Relaxed structures: Pca21 ZrO2(100) on P-421m BaSe3(001)

2 cells of ZrO2(100) on 1 of BaSe3(001), with [01-1] along [100]; the film is strained by +2.0% and +1.6% in the plane and −1.1% along its normal. The learned potential PET-MAD placed the film on the substrate, for up to three pairs of terminations. DFT then relaxed up to 6 Å on each side of the interface, with the rest of the substrate held and the rest of the film rigid, and the same atoms of each slab alone.

The interface (12 Ba, 56 O, 36 Se and 28 Zr atoms), relaxed in r2SCAN+rVV10:
132
Lattice="7.3075 0 0 0 7.3075 0 0 0 57.6" pbc="T T F"
Se 5.935 2.296 6.931
Se 1.35 5.029 6.941
Se 7.296 3.659 8.321
Ba 7.306 0.019 8.856
Ba 3.65 3.667 8.852
Se 3.659 0.01 9.705
Se 2.22 1.436 10.942
Se 5.088 5.875 10.934
Se 5.886 2.237 11.107
Se 1.414 5.074 11.105
Se 0 3.654 12.409
Ba 0 0 13.134
Ba 3.654 3.654 13.134
Se 3.654 0 13.858
Se 2.256 1.397 15.19
Se 5.051 5.91 15.19
Se 5.91 2.256 15.306
Se 1.397 5.051 15.306
Se 0 3.654 16.638
Ba 0 0 17.362
Ba 3.654 3.654 17.362
Se 3.654 0 18.087
Se 2.256 1.397 19.419
Se 5.051 5.91 19.419
Se 5.91 2.256 19.535
Se 1.397 5.051 19.535
Se 0 3.654 20.866
Ba 0 0 21.591
Ba 3.654 3.654 21.591
Se 3.654 0 22.315
Se 2.256 1.397 23.647
Se 5.051 5.91 23.647
Se 5.91 2.256 23.763
Se 1.397 5.051 23.763
Se 0 3.654 25.095
Ba 0 0 25.82
Ba 3.654 3.654 25.82
Se 3.708 7.276 26.476
Se 2.332 1.393 27.837
Se 5.055 5.821 27.779
Se 5.987 2.236 27.939
Se 1.435 5.118 28.088
Se 0.077 3.57 29.299
Ba 3.589 3.673 30.055
Se 4.92 0.194 30.44
Ba 0.761 0.13 30.471
Se 5.572 5.567 31.638
Se 5.65 2.061 31.77
O 3.335 3.812 32.922
O 0.448 0.088 33.024
O 3.366 0.205 33.236
O 0.011 3.825 33.267
Zr 3.659 5.577 33.909
Zr 0.026 1.845 33.998
Zr 3.688 2.012 34.072
Zr 0.005 5.634 34.131
O 1.793 2.312 34.805
O 5.416 6.018 34.799
O 1.925 5.667 35.049
O 5.581 2.019 35.07
O 3.778 3.868 35.504
O 0.067 0.205 35.565
O 3.573 0.599 35.894
O 7.217 4.252 35.906
Zr 5.53 0.161 36.526
Zr 1.919 3.827 36.481
Zr 1.799 0.107 36.764
Zr 5.451 3.74 36.778
O 1.271 2.081 37.367
O 4.925 5.717 37.379
O 5.378 1.85 37.788
O 1.735 5.508 37.765
O 7.195 0.019 38.103
O 3.536 3.668 38.079
O 3.058 0.267 38.541
O 6.712 3.92 38.541
Zr 7.276 1.897 39.095
Zr 3.622 5.55 39.095
Zr 3.736 2.011 39.404
Zr 0.082 5.665 39.404
O 1.711 2.576 39.959
O 5.365 6.229 39.959
O 5.617 2.091 40.451
O 1.963 5.745 40.451
O 0.136 0.266 40.657
O 3.79 3.92 40.657
O 3.538 0.749 41.151
O 7.191 4.403 41.151
Zr 5.562 0.182 41.703
Zr 1.908 3.836 41.703
Zr 1.796 0.07 42.015
Zr 5.45 3.724 42.015
O 1.231 2.093 42.568
O 4.885 5.747 42.568
O 5.375 1.836 43.06
O 1.721 5.49 43.06
O 7.201 0.009 43.265
O 3.547 3.663 43.265
O 3.058 0.267 43.757
O 6.712 3.92 43.757
Zr 7.276 1.897 44.311
Zr 3.622 5.55 44.311
Zr 3.736 2.011 44.621
Zr 0.082 5.665 44.621
O 1.711 2.576 45.175
O 5.365 6.229 45.175
O 5.606 2.095 45.603
O 1.952 5.749 45.603
O 0.126 0.258 45.96
O 3.78 3.912 45.96
O 3.559 0.69 46.341
O 7.213 4.343 46.341
Zr 5.526 0.19 46.951
Zr 1.872 3.843 46.951
Zr 1.814 0.091 47.218
Zr 5.468 3.745 47.218
O 1.434 2.07 47.841
O 5.088 5.723 47.841
O 5.428 1.901 48.143
O 1.774 5.554 48.143
O 7.28 0.074 48.721
O 3.626 3.728 48.721
O 3.34 0.204 48.946
O 6.994 3.858 48.946
Zr 7.303 1.971 49.644
Zr 3.649 5.625 49.644
Zr 3.741 1.975 49.779
Zr 0.087 5.629 49.779
O 1.794 2.05 50.537
O 5.448 5.704 50.537
O 5.504 1.929 50.71
O 1.85 5.582 50.71

The strained slab of Pca21 ZrO2(100) alone (56 O and 28 Zr atoms), relaxed in r2SCAN+rVV10:
84
Lattice="7.3075 0 0 0 7.3075 0 0 0 30.72" pbc="T T F"
O 7.285 0.749 6.537
O 3.787 3.766 6.522
O 7.266 4.381 6.592
O 3.485 0.154 6.668
Zr 0.04 6.269 7.433
Zr 3.63 1.943 7.538
Zr 7.235 2.595 7.473
Zr 3.661 5.524 7.458
O 1.784 2.466 8.209
O 5.457 6.118 8.196
O 5.485 2.114 8.507
O 1.856 5.781 8.47
O 0.065 0.231 9.13
O 3.718 4.024 9.089
O 7.195 3.952 9.301
O 3.537 0.624 9.364
Zr 5.516 0.177 9.993
Zr 1.87 3.819 9.986
Zr 1.786 0.093 10.274
Zr 5.413 3.723 10.27
O 1.331 2.067 10.877
O 4.967 5.735 10.857
O 1.71 5.495 11.249
O 5.373 1.845 11.271
O 7.204 0.028 11.622
O 3.553 3.674 11.605
O 3.067 0.26 12.036
O 6.721 3.914 12.036
Zr 7.286 1.89 12.59
Zr 3.632 5.544 12.59
Zr 3.746 2.005 12.899
Zr 0.092 5.659 12.899
O 1.721 2.57 13.454
O 5.374 6.223 13.454
O 5.626 2.085 13.946
O 1.973 5.739 13.946
O 0.146 0.26 14.152
O 3.8 3.914 14.152
O 3.547 0.743 14.646
O 7.201 4.397 14.646
Zr 5.572 0.176 15.198
Zr 1.918 3.83 15.198
Zr 1.806 0.064 15.509
Zr 5.46 3.718 15.509
O 1.241 2.087 16.063
O 4.895 5.741 16.063
O 5.384 1.83 16.555
O 1.731 5.484 16.555
O 7.21 0.003 16.76
O 3.557 3.657 16.76
O 3.067 0.26 17.252
O 6.721 3.914 17.252
Zr 7.286 1.89 17.806
Zr 3.632 5.544 17.806
Zr 3.746 2.005 18.116
Zr 0.092 5.659 18.116
O 1.721 2.57 18.67
O 5.374 6.223 18.67
O 5.616 2.089 19.098
O 1.962 5.743 19.098
O 0.136 0.252 19.455
O 3.79 3.906 19.455
O 3.569 0.683 19.836
O 7.223 4.337 19.836
Zr 5.536 0.184 20.445
Zr 1.882 3.837 20.445
Zr 1.824 0.085 20.713
Zr 5.478 3.739 20.713
O 1.444 2.063 21.336
O 5.098 5.717 21.336
O 5.438 1.895 21.638
O 1.784 5.548 21.638
O 7.29 0.068 22.216
O 3.636 3.722 22.216
O 3.35 0.198 22.441
O 7.004 3.852 22.441
Zr 0.005 1.965 23.139
Zr 3.659 5.619 23.139
Zr 3.75 1.969 23.273
Zr 0.097 5.623 23.273
O 1.804 2.044 24.032
O 5.457 5.697 24.032
O 5.514 1.923 24.205
O 1.86 5.576 24.205
